Relaxed structures: Ir3Ga on amorphous HfSiO4

The learned potential PET-MAD made the oxide and the electrode by melting and quenching. DFT then relaxed the atoms toward forces of 0.1 eV/Å.

A periodic stack of oxide and electrode (Ga20Hf19Ir59O76Si19), relaxed in r2SCAN:
193
Lattice="10.5 0 0 0 10.5 0 0 0 27.7739" pbc="T T T"
Si 10.333 2.084 0.446
O 2.251 9.566 0.463
O 7.406 7.701 0.56
O 5.29 9.495 0.809
Hf 9.493 8.58 1.019
O 5.924 5.32 1.334
O 3.953 7.044 1.377
Hf 5.971 1.141 1.476
O 0.057 7.02 1.501
Si 6.58 8.779 1.481
O 7.608 10.053 1.584
O 3.357 4.385 1.654
O 3.796 1.155 1.785
Si 4.367 5.61 1.948
O 10.458 1.911 2.036
Hf 1.771 0.265 2.074
O 10.312 9.926 2.205
O 8.954 5.043 2.263
O 7.737 2.034 2.519
O 5.517 2.862 2.493
Hf 7.235 4.072 2.487
Si 9.823 6.316 2.782
Hf 3.606 2.826 2.911
O 8.77 7.624 2.975
O 6.307 8.261 2.996
O 2.265 9.318 3.282
Hf 9.076 0.793 3.359
O 4.383 5.629 3.573
O 1.998 1.558 3.667
Si 7.633 8.271 3.986
O 0.138 6.139 4.131
O 6.93 4.824 4.184
O 8.104 9.763 4.304
O 3.969 2.421 4.846
Si 2.605 8.976 4.823
O 3.821 7.901 4.891
Si 3.993 6.289 5.017
O 9.6 1.548 5.054
Si 2.703 1.478 5.207
O 7.434 7.239 5.196
Si 6.821 5.758 5.501
O 3.026 10.4 5.507
O 2.671 5.601 5.582
O 1.342 8.293 5.645
O 5.284 5.967 5.952
Hf 0.843 6.172 6.038
O 1.713 2.096 6.28
O 10.347 4.305 6.271
O 7.586 4.937 6.632
Hf 10.337 2.153 6.82
Si 9.085 4.843 7.241
O 9.589 6.407 7.204
Ga 0.969 8.857 7.511
Ga 8.302 9.834 7.852
O 9.059 3.467 8.132
Ir 10.406 0.273 8.638
Ga 5.446 6.477 8.654
Ir 9.555 7.782 8.89
Ga 4.653 9.364 8.862
Ir 1.636 6.833 8.978
Ir 6.85 8.454 9.199
Ir 2.284 9.511 9.467
Ir 1.925 1.551 9.683
Ir 3.5 5.588 9.916
Ga 8.273 3.445 9.966
Ir 7.786 6.208 10.036
Ir 8.217 0.329 10.239
Ir 5.948 4.52 10.389
Ir 3.829 3.106 10.516
Ir 1.301 3.907 10.624
Ir 10.25 5.902 10.633
Ir 3.973 0.515 10.735
Ir 10.213 1.748 10.828
Ir 6.25 1.928 10.842
Ir 0.645 8.296 10.993
Ir 5.45 7.027 11.214
Ir 8.537 8.459 11.264
Ga 3.318 8.404 11.392
Ir 6.108 9.822 11.393
Ir 9.605 3.887 12.138
Ir 2.034 6.139 12.066
Ir 1.873 1.047 12.345
Ir 4.413 4.856 12.517
Ir 8.345 6.125 12.569
Ir 10.132 10.17 12.558
Ir 8.083 1.456 12.67
Ir 4.458 2.061 12.817
Ir 6.836 3.813 12.814
Ga 2.122 3.406 12.968
Ir 6.701 8.059 13.171
Ir 4.072 7.33 13.489
Ir 1.359 8.242 13.534
Ir 3.645 10.034 13.505
Ir 10.347 2.026 13.803
Ir 0.079 5.895 13.846
Ir 6.221 0.055 13.893
Ir 9.199 8.162 14.009
Ir 2.626 5.317 14.482
Ir 6.519 5.858 14.484
Ir 8.772 4.109 14.61
Ir 8.767 0.191 14.862
Ga 1.777 0.64 14.91
Ir 4.885 3.817 14.871
Ir 7.015 2.208 15.051
Ga 4.429 1.269 15.237
Ir 0.813 3.805 15.399
Ir 5.476 8.424 15.417
Ga 2.947 8.766 15.567
Ir 0.301 9.265 15.814
Ga 4.443 6.108 15.984
Ir 8.696 6.383 16.021
Ga 0.786 6.691 16.102
Ga 8.043 8.699 16.387
Ir 10.452 1.415 16.528
Ir 7.038 4.413 16.597
Ir 6.492 0.08 16.654
Ir 3.155 4.153 16.987
Ir 2.849 1.518 17.16
Ir 9.481 4.012 17.212
Ir 5.356 2.478 17.259
Ga 8.066 1.939 17.36
Ir 6.293 6.898 17.393
Ir 1.954 8.161 17.817
Ir 4.456 8.774 17.759
Ga 1.124 10.398 17.988
Ga 1.109 3.046 18.074
Ir 1.18 5.518 18.275
Ga 9.287 6.225 18.449
Ga 4.734 0.516 18.546
Ga 5.413 4.566 18.512
Ir 3.788 6.338 18.585
O 7.84 7.047 19.399
Ga 1.845 7.093 19.96
Si 7.278 7.797 20.689
O 7.271 9.435 20.719
O 4.625 0.256 20.966
O 5.779 7.413 21.218
Hf 4.559 5.942 21.366
O 5.681 4.257 21.52
O 2.58 6.701 21.725
O 8.188 7.353 21.981
O 2.083 10.468 22.014
Si 3.521 0.665 22.058
O 8.362 3.74 22.062
Hf 6.287 10.345 22.11
O 6.79 1.733 22.192
Si 6.771 3.396 22.294
O 9.858 9.48 22.344
O 3.365 2.238 22.409
O 0.141 6.914 22.403
O 1.342 4.501 22.554
Si 1.472 6.085 22.74
Si 9.465 7.951 22.685
O 0.213 1.98 23.226
Hf 0.681 10.46 23.389
O 4.344 10.479 23.408
O 4.35 5.92 23.455
Hf 2.037 3.016 23.641
Hf 8.991 2.922 23.724
O 6.994 9.339 23.739
O 6.823 3.571 23.952
O 1.742 6.384 24.314
O 9.268 8.02 24.348
O 2.336 1.08 24.749
O 1.3 9.096 24.733
Si 3.908 0.52 24.914
Si 7.778 8.582 24.92
O 9.812 4.104 25.014
O 2.798 4.014 25.097
Hf 3.67 5.798 25.239
O 4.906 1.696 25.278
O 8.042 1.792 25.257
O 10.279 0.525 25.359
O 7.262 7.229 25.575
Hf 0.621 7.379 25.736
Hf 6.254 2.997 25.857
Si 8.843 0.639 26.092
O 8.05 9.723 26.085
O 3.626 9.925 26.079
O 5.28 4.71 26.174
Si 9.437 4.567 26.54
O 4.88 7.154 26.498
Hf 1.518 10.323 26.463
O 2.363 7.16 26.621
O 9.908 6.09 26.658
O 7.803 4.477 26.756
Hf 6.527 6.166 27.045
O 0.039 8.888 27.075
O 9.132 1.124 27.61
O 6.315 2.037 27.644
O 10.146 3.564 27.604
O 1.231 1.387 27.727
Hf 3.733 8.307 27.693

A periodic stack of oxide and electrode (Ga20Hf19Ir59O76Si19), relaxed in r2SCAN:
193
Lattice="10.5 0 0 0 10.5 0 0 0 27.2226" pbc="T T T"
Hf 9.881 4.53 0.062
O 2.463 10.233 0.229
O 8.7 0.837 0.385
O 1.303 4.12 0.415
O 1.706 7.366 0.392
O 5.129 0.657 0.484
O 3.751 5.089 0.484
O 7.559 8.707 0.968
Hf 5.727 9.278 0.963
O 3.368 2.439 1.073
Si 2.741 3.987 1.096
Hf 1.135 9.19 1.172
Hf 8.59 7.148 1.489
Si 9.441 1.325 1.724
O 9.66 2.916 1.672
O 5.973 3.6 1.872
O 6.93 6.14 1.943
O 0.314 0.503 1.99
O 9.613 5.347 1.996
Hf 5.066 1.952 2.276
O 4.646 8.552 2.454
O 10.028 8.205 2.616
O 6.302 0.293 2.651
O 2.652 4.285 2.68
Si 6.42 4.876 2.804
O 2.381 9.842 3
O 8.657 1.165 3.16
Hf 9.553 3.998 3.485
Si 3.653 8.948 3.607
O 7.652 4.298 3.687
Si 7.46 0.185 3.762
O 5.171 5.329 3.755
O 7.962 9.15 3.923
Hf 1.133 0.603 4.015
O 1.023 2.666 3.989
Si 1.923 4.072 4.079
Si 9.487 8.573 4.145
O 4.874 2.086 4.193
O 0.708 5.137 4.275
O 2.921 7.703 4.333
O 10.331 9.836 4.686
O 4.388 9.833 4.756
O 9.421 7.272 5.083
O 7.149 0.788 5.246
O 3.086 4.221 5.18
Si 4.563 4.978 5.213
O 2.18 0.416 5.619
O 9.457 4.008 5.634
Si 3.021 7.357 5.927
O 5.6 4.053 5.998
O 4.271 6.337 6.072
Si 3.537 10.202 6.114
Hf 5.694 2.094 6.179
Hf 10.277 5.815 6.153
O 1.592 6.731 6.301
O 3.269 8.736 6.772
Ga 8.281 0.396 6.879
O 4.343 0.797 6.973
Ga 9.293 3.191 7.388
Ga 0.801 0.875 8.204
Ir 7.361 2.054 8.417
Ga 3.099 4.185 8.44
Ga 6.966 4.691 8.398
Ir 1.378 5.978 8.351
Ir 9.437 9.791 8.649
Ga 8.705 7.53 8.672
Ir 3.091 1.582 8.852
Ir 0.744 3.327 8.915
Ir 9.311 5.225 8.883
Ga 0.985 8.54 9.042
Ga 6.681 10.245 9.033
Ir 5.207 3.24 9.204
Ir 3.092 7.297 9.704
Ir 9.474 1.593 10.029
Ir 7.08 6.371 10.271
Ir 5.2 8.649 10.418
Ir 2.742 9.804 10.441
Ir 4.917 0.841 10.504
Ir 1.748 5.133 10.662
Ir 4.607 5.538 10.697
Ir 7.841 8.884 10.738
Ir 7.532 3.654 10.764
Ir 1.421 1.523 10.874
Ir 3.447 3.215 11.079
Ga 9.988 3.92 11.145
Ir 10.467 9.798 11.203
Ir 7.396 1.073 11.355
Ir 1.912 7.715 11.876
Ir 5.623 2.734 12.315
Ga 8.576 6.723 12.3
Ir 3.408 1.069 12.577
Ir 9.799 1.695 12.612
Ir 4.525 7.472 12.624
Ir 6.352 5.406 12.655
Ir 5.724 9.925 12.718
Ir 0.335 5.551 12.788
Ir 3.071 5.365 12.917
Ir 1.576 3.048 13.043
Ir 8.456 9.807 13.042
Ga 2.332 9.56 13.434
Ir 10.453 8.137 13.46
Ir 8.698 4.128 13.607
Ir 7.514 1.768 13.904
Ir 6.873 7.741 13.991
Ga 10.432 0.108 14.541
Ir 2.464 7.334 14.549
Ir 4.982 1.249 14.6
Ga 3.597 3.481 14.641
Ir 6.085 3.78 14.653
Ir 2.252 1.075 14.945
Ir 4.85 6.168 14.896
Ir 1.465 4.774 15.04
Ir 4.534 9.102 14.95
Ir 10.47 2.578 15.133
Ir 9.72 6.196 15.067
Ir 6.897 10.147 15.204
Ir 8.98 8.665 15.539
Ir 7.282 5.737 15.769
Ir 8.165 3.213 16.045
Ir 1.223 9.199 16.215
Ir 8.98 0.709 16.575
Ir 6.436 8.013 16.662
Ir 3.429 4.965 16.819
Ir 1.193 6.625 16.843
Ir 4.019 2.198 16.886
Ir 3.567 7.655 16.888
Ga 6.545 1.486 17.035
Ga 1.662 2.862 17.015
Ga 3.365 10.295 16.964
Ir 10.261 4.489 17.084
Ir 5.862 3.935 17.33
Ir 9.029 6.916 17.529
Ga 8.127 9.302 17.929
Ga 5.364 6.23 17.976
Ga 8.027 4.718 18.227
Ga 0.328 8.44 18.36
O 0.774 8.935 20.166
O 0.398 1.172 20.31
O 10.392 3.793 20.866
O 7.905 4.787 21.073
O 10.055 6.478 21.118
Si 0.336 10.25 21.055
O 5.024 2.917 21.189
Si 0.667 2.455 21.326
O 2.279 2.698 21.335
Si 9.462 5.011 21.468
O 9.4 9.679 21.658
Hf 6.158 4.354 21.946
Si 3.737 2.34 21.97
Hf 0.708 7.779 22.077
O 3.813 0.735 22.204
O 4.881 5.785 22.256
O 2.759 8.075 22.269
O 1.289 9.987 22.358
O 0.047 1.819 22.701
O 1.485 6.035 23.01
O 9.603 4.896 23.106
O 6.983 0.159 23.437
O 3.852 3.114 23.414
Hf 3.521 6.614 23.376
Hf 3.177 9.856 23.388
Hf 8.643 9.529 23.462
O 7.463 7.944 23.704
O 6.764 4.037 23.753
O 1.304 3.613 23.885
Si 0.526 4.989 23.863
O 10.264 8.158 23.891
O 4.739 8.258 23.943
Hf 0.738 1.803 24.554
Si 6.189 7.958 24.704
O 2.098 0.311 24.767
Si 6.286 0.314 24.875
O 9.432 0.352 24.899
O 4.672 0.473 24.887
Si 3.551 3.586 24.927
O 3.443 5.225 24.96
O 2.35 7.596 25.07
O 0.291 5.482 25.39
O 6.024 6.494 25.412
Hf 6.438 4.506 25.594
O 6.521 9.329 25.632
O 7.165 1.46 25.668
O 2.472 2.621 25.699
O 4.883 3.25 25.824
Hf 0.384 7.574 25.796
O 9.874 2.523 25.968
Si 8.746 1.316 26.057
Hf 3.51 1.058 26.556
O 7.983 4.202 26.668
Hf 3.36 6.746 26.687
O 10.409 9.132 26.903
O 9.416 6.606 27.005
O 4.614 8.126 27.031

A periodic stack of oxide and electrode (Ga20Hf19Ir59O76Si19), relaxed in r2SCAN:
193
Lattice="10.5 0 0 0 10.5 0 0 0 26.8741" pbc="T T T"
Hf 6.792 2.796 0.223
O 2.248 6.209 0.311
Hf 10.457 2.954 0.417
O 7.036 0.58 0.712
Hf 9.393 7.701 0.704
Si 1.27 10.243 0.772
O 0.369 8.92 0.875
O 4.338 8.152 1.237
O 8.661 2.829 1.255
O 7.742 8.444 1.286
Si 4.169 9.764 1.323
O 0.374 0.949 1.511
O 2.621 10.073 1.62
O 1.18 3.582 1.838
O 9.748 6.202 1.927
Hf 3.287 6.67 1.876
O 3.741 4.548 2.026
O 6.417 3.712 2.092
O 5.095 10.359 2.496
Hf 7.144 9.818 2.614
Si 2.519 3.517 2.675
Si 5.204 4.483 2.827
O 3.282 2.138 2.908
O 5.385 6.119 2.939
O 9.053 10.191 3.008
Si 10.274 0.72 3.115
O 2.197 7.318 3.342
Hf 7.932 2.859 3.545
Si 9.492 6.158 3.523
O 6.77 1.266 3.692
O 9.735 2.103 3.708
O 7.895 6.05 3.72
O 6.586 8.348 3.91
O 1.017 0.194 3.969
O 2.237 4.343 4.022
Si 6.476 6.769 4.116
Hf 4.675 1.417 4.15
O 5.035 3.719 4.204
O 10.19 7.467 4.195
O 10.125 4.838 4.254
Si 1.259 7.475 4.664
O 3.559 10.384 4.679
Si 1.049 4.65 5.074
Si 2.039 10.313 5.176
O 7.436 3.55 5.255
O 5.968 6.087 5.478
O 1.435 6.157 5.617
O 1.602 8.771 5.552
O 4.42 2.191 6.012
O 1.135 3.537 6.197
Hf 5.787 4.201 6.222
O 1.892 0.794 6.456
O 3.742 4.546 6.911
Hf 2.704 2.622 7.067
Ga 8.728 5.637 7.747
Ga 2.792 5.887 7.928
Ga 0.634 8.558 8.18
Ga 5.501 8.292 8.543
Ir 2.195 0.071 8.644
Ir 7.341 3.655 8.704
Ga 8.543 1.548 8.804
Ir 4.709 3.977 8.846
Ir 8.572 7.774 8.954
Ir 2.968 8.006 9.015
Ir 6.284 6.098 9.107
Ir 9.94 3.861 9.163
Ir 0.481 6.32 9.216
Ir 7.145 9.963 9.483
Ir 0.812 1.913 9.632
Ir 9.861 10.15 9.553
Ir 2.053 4.274 9.676
Ga 3.442 2.017 9.771
Ir 4.46 10.135 9.826
Ir 6.027 1.759 10.112
Ir 8.406 5.515 10.464
Ir 4.067 5.857 10.593
Ir 6.166 4.202 10.941
Ga 1.864 9.837 10.994
Ir 7.038 7.742 11.152
Ir 1.865 7.365 11.29
Ir 9.828 7.632 11.256
Ir 0.229 4.938 11.571
Ir 4.341 8.202 11.597
Ga 8.515 9.878 11.627
Ir 10.418 1.056 11.795
Ir 1.891 2.862 11.833
Ir 6.073 10.176 11.921
Ir 4.246 1.472 12.12
Ga 8.956 3.262 12.124
Ir 6.827 2.149 12.633
Ir 4.134 3.975 12.65
Ir 5.794 5.996 12.712
Ir 8.388 6.294 13.023
Ir 2.143 0.612 13.15
Ir 3.292 6.402 13.225
Ga 10.416 9.044 13.351
Ir 0.651 6.634 13.527
Ir 7.751 8.806 13.826
Ir 9.032 0.61 13.892
Ir 2.382 8.67 13.921
Ga 1.949 4.373 14.043
Ga 5.118 8.254 13.987
Ir 0.486 2.285 14.065
Ir 7.102 4.24 14.318
Ir 9.769 4.555 14.33
Ir 4.255 0.005 14.448
Ir 5.064 2.535 14.63
Ir 6.731 0.514 14.909
Ir 4.619 5.109 14.993
Ir 6.751 6.705 15.056
Ir 9.332 7.232 15.339
Ir 0.723 10.463 15.302
Ir 8.618 2.475 15.489
Ir 2.592 2.183 15.646
Ir 1.284 7.455 16.123
Ir 8.653 9.593 16.207
Ir 2.352 5.029 16.436
Ir 5.662 8.95 16.389
Ir 2.985 9.489 16.444
Ir 0.312 3.494 16.528
Ir 8.447 5.115 16.673
Ir 4.873 0.985 16.759
Ir 6.487 3.304 16.789
Ga 3.801 7.22 16.983
Ga 4.095 3.497 17.247
Ir 5.755 5.766 17.264
Ga 7.574 7.555 17.371
Ga 7.302 0.826 17.51
Ir 9.911 1.173 17.49
Ga 0.344 9.271 17.537
Ga 1.908 0.941 17.665
Ga 0.183 5.772 17.695
Ga 8.698 3.174 18.215
O 0.399 6.019 19.641
O 10.193 8.814 20.031
Si 10.214 7.236 20.452
O 7.819 10.003 20.619
O 5.126 10.156 20.568
O 2.397 0.712 20.709
O 8.677 6.869 20.711
O 10.258 0.662 21.092
Si 9.377 9.81 21.091
O 1.019 3.028 21.18
Si 3.613 10.221 21.229
O 8.855 4.188 21.441
O 3.108 8.704 21.358
Si 6.445 9.541 21.351
Si 1.13 1.447 21.453
O 5.848 5.184 21.546
O 6.393 7.965 21.799
Hf 0.517 4.823 21.921
O 0.61 7.15 21.859
O 2.511 5.478 22.044
Hf 7.52 5.989 22.047
O 6.997 2.106 22.184
Si 8.169 3.134 22.496
O 4.467 2.911 22.568
O 9.28 9.105 22.56
O 3.843 0.374 22.705
Hf 4.279 4.805 22.682
Hf 2.688 7.545 22.909
O 6.284 10.091 22.907
O 1.256 1.338 23.183
O 9.345 2.26 23.179
O 9.572 5.895 23.267
Hf 5.492 1.494 23.368
O 4.47 6.707 23.453
O 7.584 4.235 23.58
O 1.347 9.083 23.611
Hf 10.241 7.834 23.74
O 0.817 3.893 23.78
Hf 5.814 8.25 23.881
Si 0.208 2.38 24.008
O 7.211 6.765 24.021
O 1.439 6.664 24.344
O 3.84 8.877 24.304
Hf 2.622 10.458 24.417
O 3.76 1.691 24.847
O 3.596 4.422 24.782
Hf 8.483 5.423 25.017
O 6.413 1.417 25.318
O 10.37 1.995 25.518
O 6.578 9.214 25.478
Hf 1.696 5.156 25.602
O 9.34 7.321 25.596
Si 3.629 3.047 25.739
O 1.66 0.058 26.136
O 10.244 4.714 26.166
Si 6.217 0.055 26.27
O 7.364 4.431 26.253
O 2.125 3.223 26.35
O 4.827 3.096 26.808
O 4.651 10.392 26.77

A periodic stack of oxide and electrode (Ga20Hf19Ir59O76Si19), relaxed in r2SCAN:
193
Lattice="10.5 0 0 0 10.5 0 0 0 26.6511" pbc="T T T"
O 9.082 2.447 0.123
O 3.624 3.899 0.111
Si 0.148 2.272 0.442
O 9.487 6.989 0.409
O 6.438 2.988 0.501
O 3.448 0.171 0.574
O 0.478 0.677 0.559
Hf 4.666 2.12 0.637
Si 7.935 3.151 1.027
O 1.566 5.452 0.959
O 8.29 4.691 1.204
O 6.955 7.876 1.184
Hf 0.684 7.195 1.257
O 9.7 9.176 1.523
O 0.534 2.939 1.89
O 1.674 9.185 1.853
Si 0.347 10.238 1.873
O 5.743 0.974 2.015
O 3.778 5.871 2.043
Si 3.22 9.87 1.988
Hf 8.264 6.413 2.095
O 4.353 8.758 2.149
O 3.45 2.467 2.177
Hf 2.427 4.045 2.211
O 8.107 2.3 2.492
O 10.16 6.473 2.914
Si 6.727 1.581 3.123
O 0.19 0.561 3.209
O 3.077 0.242 3.317
Hf 5.815 8.699 3.478
O 7.411 5.407 3.625
O 7.838 8.015 3.622
Si 3.747 6.141 3.667
O 7.217 0.196 3.907
Hf 10.301 2.457 3.914
O 1.235 4.092 3.919
O 2.23 6.701 3.989
O 3.673 4.55 4.114
O 5.001 7.023 4.138
O 6.197 2.616 4.206
O 9.46 4.202 4.777
Hf 0.544 5.892 4.762
O 4.933 9.757 4.84
Si 3.611 0.195 4.867
O 10.282 8.63 4.939
Si 8.085 5.058 5.018
Si 8.762 8.115 4.961
O 9.234 1.046 5.275
O 1.141 1.949 5.308
O 3.944 1.706 5.403
Si 7.794 0.315 5.464
Hf 2.635 3.42 5.536
O 8.918 6.517 5.476
O 2.428 10.047 5.733
O 7.926 9.214 5.869
Hf 0.522 10.401 5.92
O 7.136 4.369 6.118
Hf 5.753 2.816 6.168
O 1.528 5.011 6.313
O 6.833 1.095 6.475
O 4.076 3.804 6.804
Ga 2.038 6.057 7.868
Ga 6.452 8.221 7.961
Ga 9.611 8.241 8.256
Ir 1.465 8.428 8.256
Ir 7.631 4.176 8.403
Ir 0.011 0.11 8.491
Ga 1.662 1.931 8.595
Ir 9.862 2.859 8.739
Ga 8.088 1.228 8.77
Ir 5.098 3.758 8.784
Ir 8.018 6.596 8.86
Ga 5.303 1.325 9.254
Ir 5.447 6.495 9.506
Ir 2.838 10.388 9.634
Ir 7.923 9.45 9.706
Ir 5.298 9.35 9.789
Ir 3.159 5.182 9.918
Ir 3.253 7.793 9.861
Ir 0.649 6.444 9.95
Ir 3.283 2.564 10.355
Ir 1.016 3.817 10.404
Ir 9.104 4.748 10.407
Ir 6.605 4.182 10.748
Ga 9.97 1.127 10.826
Ir 0.739 9.096 10.852
Ga 9.088 7.365 11.047
Ir 7.197 1.123 11.318
Ir 4.526 0.685 11.637
Ir 6.604 7.665 11.619
Ir 1.944 0.633 11.89
Ir 4.817 5.726 11.937
Ir 2.207 6.917 12.021
Ir 8.81 9.692 12.138
Ga 8.563 3.037 12.217
Ir 4.055 8.694 12.151
Ir 5.153 3.051 12.418
Ir 2.717 4.276 12.51
Ir 0.173 5.287 12.475
Ir 0.534 2.621 12.679
Ir 7.986 5.604 12.711
Ir 0.124 7.989 13.207
Ir 6.288 9.796 13.158
Ga 0.213 0.065 13.62
Ir 8.065 7.931 13.9
Ir 3.353 0.253 13.99
Ir 8.15 1.024 13.977
Ir 5.226 7.383 14.042
Ir 7.173 3.533 14.261
Ga 2.5 2.569 14.357
Ir 4.774 4.746 14.374
Ir 2.659 8.095 14.427
Ir 5.623 1.507 14.51
Ga 1.921 5.684 14.48
Ir 9.76 3.17 14.832
Ir 9.637 5.922 14.831
Ir 6.983 5.903 15.149
Ir 5.199 9.654 15.499
Ir 10.202 8.581 15.672
Ir 9.95 0.599 15.926
Ir 1.792 10.173 15.916
Ir 7.802 9.619 16.023
Ir 7.623 1.917 16.336
Ir 3.195 4.068 16.349
Ga 4.318 6.475 16.271
Ir 3.905 1.33 16.5
Ir 0.719 4.691 16.561
Ir 1.447 2.141 16.654
Ir 5.824 3.909 16.672
Ir 8.449 4.478 16.868
Ga 1.448 7.124 16.859
Ir 8.333 7.257 16.901
Ir 3.389 8.599 17.09
Ga 6.035 0.431 17.543
Ir 6.069 8.311 17.516
Ga 9.745 2.56 17.654
Ga 6.53 5.843 18.027
Ga 9.912 5.962 18.225
Ga 4.244 2.92 18.311
Ga 4.351 7.926 19.211
O 0.046 8.573 19.706
O 6.598 1.465 20.235
O 4.602 3.174 20.196
O 8.206 9.923 20.205
Si 9.675 9.566 20.68
Si 6.03 2.81 20.943
O 0.503 6.127 20.943
Si 0.609 7.705 21.002
Si 7.021 0.134 21.058
O 1.706 3.468 21.155
O 7.134 3.957 21.164
O 5.737 9.622 21.158
O 0.052 0.242 21.307
O 1.847 8.463 21.656
O 9.734 8.329 21.903
O 3.033 0.877 21.958
Hf 3.346 2.809 21.954
O 3.237 5.268 22.246
Hf 1.165 4.88 22.393
O 4.581 7.585 22.449
O 7.511 0.499 22.545
O 5.458 2.542 22.473
Si 5.686 8.764 22.545
Hf 1.563 10.315 22.536
O 7.138 8.134 22.76
Hf 7.206 4.344 23.133
Si 4.249 6.147 23.121
O 8.648 5.639 23.342
O 0.08 3.628 23.529
O 5.573 5.369 23.543
Hf 8.786 7.543 23.609
O 0.905 6.704 23.744
O 5.271 9.827 23.728
O 2.553 3.251 23.772
O 1.031 1.067 24.013
O 2.413 9.069 24.236
Hf 6.692 1.095 24.279
Si 1.114 2.653 24.306
O 7.46 2.869 24.352
O 3.398 6.529 24.528
Si 1.989 7.502 24.603
O 9.793 8.763 24.877
Hf 3.981 9.94 25.318
O 4.868 1.252 25.37
O 7.425 7.649 25.371
O 7.593 0.033 25.679
O 1.048 2.882 25.922
O 4.968 8.499 26.105
O 1.976 7.505 26.237
Si 6.184 7.469 26.419
Hf 8.648 9.024 26.382
O 5.519 6.03 26.508
Hf 3.55 5.802 26.646
